Relaxed structures: Sc3BC3

In Sc3BC3, every Sc atom was replaced by Ti, Zr or Hf. Each began in the structure of Sc3BC3, and the atoms and the lattice relaxed within its symmetry.

Sc3BC3 (P4/mmm), relaxed in PBEsol (our DFT code):
{"group": "P4/mmm", "cell": {"a": 3.3, "c": 7.688}, "sites": [["B", "1b", 0, 0, 0.5], ["C", "1c", 0.5, 0.5, 0], ["C", "2g", 0, 0, 0.31], ["Sc", "1a", 0, 0, 0], ["Sc", "2h", 0.5, 0.5, 0.2829]]}

Sc3BC3 (P4/mmm), relaxed in BLYP (VASP):
{"group": "P4/mmm", "cell": {"a": 3.385, "c": 7.815}, "sites": [["B", "1b", 0, 0, 0.5], ["C", "1c", 0.5, 0.5, 0], ["C", "2g", 0, 0, 0.314], ["Sc", "1a", 0, 0, 0], ["Sc", "2h", 0.5, 0.5, 0.2791]]}

Sc3BC3 (P4/mmm), relaxed in MS-B86bl (VASP):
{"group": "P4/mmm", "cell": {"a": 3.357, "c": 7.804}, "sites": [["B", "1b", 0, 0, 0.5], ["C", "1c", 0.5, 0.5, 0], ["C", "2g", 0, 0, 0.3125], ["Sc", "1a", 0, 0, 0], ["Sc", "2h", 0.5, 0.5, 0.2819]]}

Sc3BC3 (P4/mmm), relaxed in HSE06 (our DFT code):
{"group": "P4/mmm", "cell": {"a": 3.335, "c": 7.76}, "sites": [["B", "1b", 0, 0, 0.5], ["C", "1c", 0.5, 0.5, 0], ["C", "2g", 0, 0, 0.3134], ["Sc", "1a", 0, 0, 0], ["Sc", "2h", 0.5, 0.5, 0.2782]]}

Sc3BC3 (P4/mmm), relaxed in HISS (our DFT code):
{"group": "P4/mmm", "cell": {"a": 3.332, "c": 7.766}, "sites": [["B", "1b", 0, 0, 0.5], ["C", "1c", 0.5, 0.5, 0], ["C", "2g", 0, 0, 0.3148], ["Sc", "1a", 0, 0, 0], ["Sc", "2h", 0.5, 0.5, 0.2767]]}

Sc3BC3 (P4/mmm), relaxed in WC (SIESTA):
{"group": "P4/mmm", "cell": {"a": 3.3, "c": 7.709}, "sites": [["B", "1b", 0, 0, 0.5], ["C", "1c", 0.5, 0.5, 0], ["C", "2g", 0, 0, 0.3087], ["Sc", "1a", 0, 0, 0], ["Sc", "2h", 0.5, 0.5, 0.2831]]}

Ti3BC3 (P4/mmm), relaxed in BLYP (VASP):
{"group": "P4/mmm", "cell": {"a": 3.13, "c": 7.412}, "sites": [["B", "1b", 0, 0, 0.5], ["C", "1c", 0.5, 0.5, 0], ["C", "2g", 0, 0, 0.3001], ["Ti", "1a", 0, 0, 0], ["Ti", "2h", 0.5, 0.5, 0.2783]]}

Ti3BC3 (P4/mmm), relaxed in r2SCAN (our DFT code):
{"group": "P4/mmm", "cell": {"a": 3.079, "c": 7.332}, "sites": [["B", "1b", 0, 0, 0.5], ["C", "1c", 0.5, 0.5, 0], ["C", "2g", 0, 0, 0.2969], ["Ti", "1a", 0, 0, 0], ["Ti", "2h", 0.5, 0.5, 0.2809]]}

Ti3BC3 (P4/mmm), relaxed in MS-B86bl (VASP):
{"group": "P4/mmm", "cell": {"a": 3.084, "c": 7.361}, "sites": [["B", "1b", 0, 0, 0.5], ["C", "1c", 0.5, 0.5, 0], ["C", "2g", 0, 0, 0.2965], ["Ti", "1a", 0, 0, 0], ["Ti", "2h", 0.5, 0.5, 0.2821]]}

Ti3BC3 (P4/mmm), relaxed in HSE06 (our DFT code):
{"group": "P4/mmm", "cell": {"a": 3.061, "c": 7.294}, "sites": [["B", "1b", 0, 0, 0.5], ["C", "1c", 0.5, 0.5, 0], ["C", "2g", 0, 0, 0.296], ["Ti", "1a", 0, 0, 0], ["Ti", "2h", 0.5, 0.5, 0.2807]]}

Ti3BC3 (P4/mmm), relaxed in HISS (our DFT code):
{"group": "P4/mmm", "cell": {"a": 3.054, "c": 7.253}, "sites": [["B", "1b", 0, 0, 0.5], ["C", "1c", 0.5, 0.5, 0], ["C", "2g", 0, 0, 0.2959], ["Ti", "1a", 0, 0, 0], ["Ti", "2h", 0.5, 0.5, 0.2813]]}

Zr3BC3 (P4/mmm), relaxed in BLYP (VASP):
{"group": "P4/mmm", "cell": {"a": 3.393, "c": 7.835}, "sites": [["B", "1b", 0, 0, 0.5], ["C", "1c", 0.5, 0.5, 0], ["C", "2g", 0, 0, 0.3085], ["Zr", "1a", 0, 0, 0], ["Zr", "2h", 0.5, 0.5, 0.2852]]}

Zr3BC3 (P4/mmm), relaxed in r2SCAN (our DFT code):
{"group": "P4/mmm", "cell": {"a": 3.343, "c": 7.761}, "sites": [["B", "1b", 0, 0, 0.5], ["C", "1c", 0.5, 0.5, 0], ["C", "2g", 0, 0, 0.3057], ["Zr", "1a", 0, 0, 0], ["Zr", "2h", 0.5, 0.5, 0.2872]]}

Zr3BC3 (P4/mmm), relaxed in MS-B86bl (VASP):
{"group": "P4/mmm", "cell": {"a": 3.344, "c": 7.772}, "sites": [["B", "1b", 0, 0, 0.5], ["C", "1c", 0.5, 0.5, 0], ["C", "2g", 0, 0, 0.305], ["Zr", "1a", 0, 0, 0], ["Zr", "2h", 0.5, 0.5, 0.2866]]}

Zr3BC3 (P4/mmm), relaxed in HSE06 (our DFT code):
{"group": "P4/mmm", "cell": {"a": 3.326, "c": 7.735}, "sites": [["B", "1b", 0, 0, 0.5], ["C", "1c", 0.5, 0.5, 0], ["C", "2g", 0, 0, 0.3051], ["Zr", "1a", 0, 0, 0], ["Zr", "2h", 0.5, 0.5, 0.2869]]}

Zr3BC3 (P4/mmm), relaxed in HISS (our DFT code):
{"group": "P4/mmm", "cell": {"a": 3.322, "c": 7.719}, "sites": [["B", "1b", 0, 0, 0.5], ["C", "1c", 0.5, 0.5, 0], ["C", "2g", 0, 0, 0.3057], ["Zr", "1a", 0, 0, 0], ["Zr", "2h", 0.5, 0.5, 0.2867]]}

Zr3BC3 (P4/mmm), relaxed in WC (SIESTA):
{"group": "P4/mmm", "cell": {"a": 3.316, "c": 7.748}, "sites": [["B", "1b", 0, 0, 0.5], ["C", "1c", 0.5, 0.5, 0], ["C", "2g", 0, 0, 0.3029], ["Zr", "1a", 0, 0, 0], ["Zr", "2h", 0.5, 0.5, 0.2877]]}

Hf3BC3 (P4/mmm), relaxed in PBEsol (our DFT code):
{"group": "P4/mmm", "cell": {"a": 3.263, "c": 7.66}, "sites": [["B", "1b", 0, 0, 0.5], ["C", "1c", 0.5, 0.5, 0], ["C", "2g", 0, 0, 0.3018], ["Hf", "1a", 0, 0, 0], ["Hf", "2h", 0.5, 0.5, 0.2867]]}

Hf3BC3 (P4/mmm), relaxed in BLYP (VASP):
{"group": "P4/mmm", "cell": {"a": 3.34, "c": 7.763}, "sites": [["B", "1b", 0, 0, 0.5], ["C", "1c", 0.5, 0.5, 0], ["C", "2g", 0, 0, 0.3057], ["Hf", "1a", 0, 0, 0], ["Hf", "2h", 0.5, 0.5, 0.285]]}

Hf3BC3 (P4/mmm), relaxed in r2SCAN (our DFT code):
{"group": "P4/mmm", "cell": {"a": 3.288, "c": 7.687}, "sites": [["B", "1b", 0, 0, 0.5], ["C", "1c", 0.5, 0.5, 0], ["C", "2g", 0, 0, 0.3029], ["Hf", "1a", 0, 0, 0], ["Hf", "2h", 0.5, 0.5, 0.2868]]}

Hf3BC3 (P4/mmm), relaxed in MS-B86bl (VASP):
{"group": "P4/mmm", "cell": {"a": 3.283, "c": 7.686}, "sites": [["B", "1b", 0, 0, 0.5], ["C", "1c", 0.5, 0.5, 0], ["C", "2g", 0, 0, 0.3022], ["Hf", "1a", 0, 0, 0], ["Hf", "2h", 0.5, 0.5, 0.2858]]}

Hf3BC3 (P4/mmm), relaxed in HSE06 (our DFT code):
{"group": "P4/mmm", "cell": {"a": 3.286, "c": 7.684}, "sites": [["B", "1b", 0, 0, 0.5], ["C", "1c", 0.5, 0.5, 0], ["C", "2g", 0, 0, 0.3029], ["Hf", "1a", 0, 0, 0], ["Hf", "2h", 0.5, 0.5, 0.2868]]}

Hf3BC3 (P4/mmm), relaxed in HISS (our DFT code):
{"group": "P4/mmm", "cell": {"a": 3.28, "c": 7.661}, "sites": [["B", "1b", 0, 0, 0.5], ["C", "1c", 0.5, 0.5, 0], ["C", "2g", 0, 0, 0.3031], ["Hf", "1a", 0, 0, 0], ["Hf", "2h", 0.5, 0.5, 0.2868]]}

Ti3BC3 (P4/mmm), held on the lattice of Sc3BC3, relaxed in PBEsol (our DFT code):
{"group": "P4/mmm", "cell": {"a": 3.3, "c": 7.688}, "sites": [["B", "1b", 0, 0, 0.5], ["C", "1c", 0.5, 0.5, 0], ["C", "2g", 0, 0, 0.3014], ["Ti", "1a", 0, 0, 0], ["Ti", "2h", 0.5, 0.5, 0.2667]]}

Ti3BC3 (P4/mmm), held on the lattice of Sc3BC3, relaxed in BLYP (VASP):
{"group": "P4/mmm", "cell": {"a": 3.385, "c": 7.815}, "sites": [["B", "1b", 0, 0, 0.5], ["C", "1c", 0.5, 0.5, 0], ["C", "2g", 0, 0, 0.3072], ["Ti", "1a", 0, 0, 0], ["Ti", "2h", 0.5, 0.5, 0.2626]]}

Ti3BC3 (P4/mmm), held on the lattice of Sc3BC3, relaxed in r2SCAN (our DFT code):
{"group": "P4/mmm", "cell": {"a": 3.338, "c": 7.743}, "sites": [["B", "1b", 0, 0, 0.5], ["C", "1c", 0.5, 0.5, 0], ["C", "2g", 0, 0, 0.3038], ["Ti", "1a", 0, 0, 0], ["Ti", "2h", 0.5, 0.5, 0.2652]]}

Ti3BC3 (P4/mmm), held on the lattice of Sc3BC3, relaxed in MS-B86bl (VASP):
{"group": "P4/mmm", "cell": {"a": 3.357, "c": 7.805}, "sites": [["B", "1b", 0, 0, 0.5], ["C", "1c", 0.5, 0.5, 0], ["C", "2g", 0, 0, 0.3039], ["Ti", "1a", 0, 0, 0], ["Ti", "2h", 0.5, 0.5, 0.2665]]}

Ti3BC3 (P4/mmm), held on the lattice of Sc3BC3, relaxed in HSE06 (our DFT code):
{"group": "P4/mmm", "cell": {"a": 3.335, "c": 7.759}, "sites": [["B", "1b", 0, 0, 0.5], ["C", "1c", 0.5, 0.5, 0], ["C", "2g", 0, 0, 0.3032], ["Ti", "1a", 0, 0, 0], ["Ti", "2h", 0.5, 0.5, 0.2637]]}

Ti3BC3 (P4/mmm), held on the lattice of Sc3BC3, relaxed in HISS (our DFT code):
{"group": "P4/mmm", "cell": {"a": 3.332, "c": 7.766}, "sites": [["B", "1b", 0, 0, 0.5], ["C", "1c", 0.5, 0.5, 0], ["C", "2g", 0, 0, 0.3039], ["Ti", "1a", 0, 0, 0], ["Ti", "2h", 0.5, 0.5, 0.2626]]}
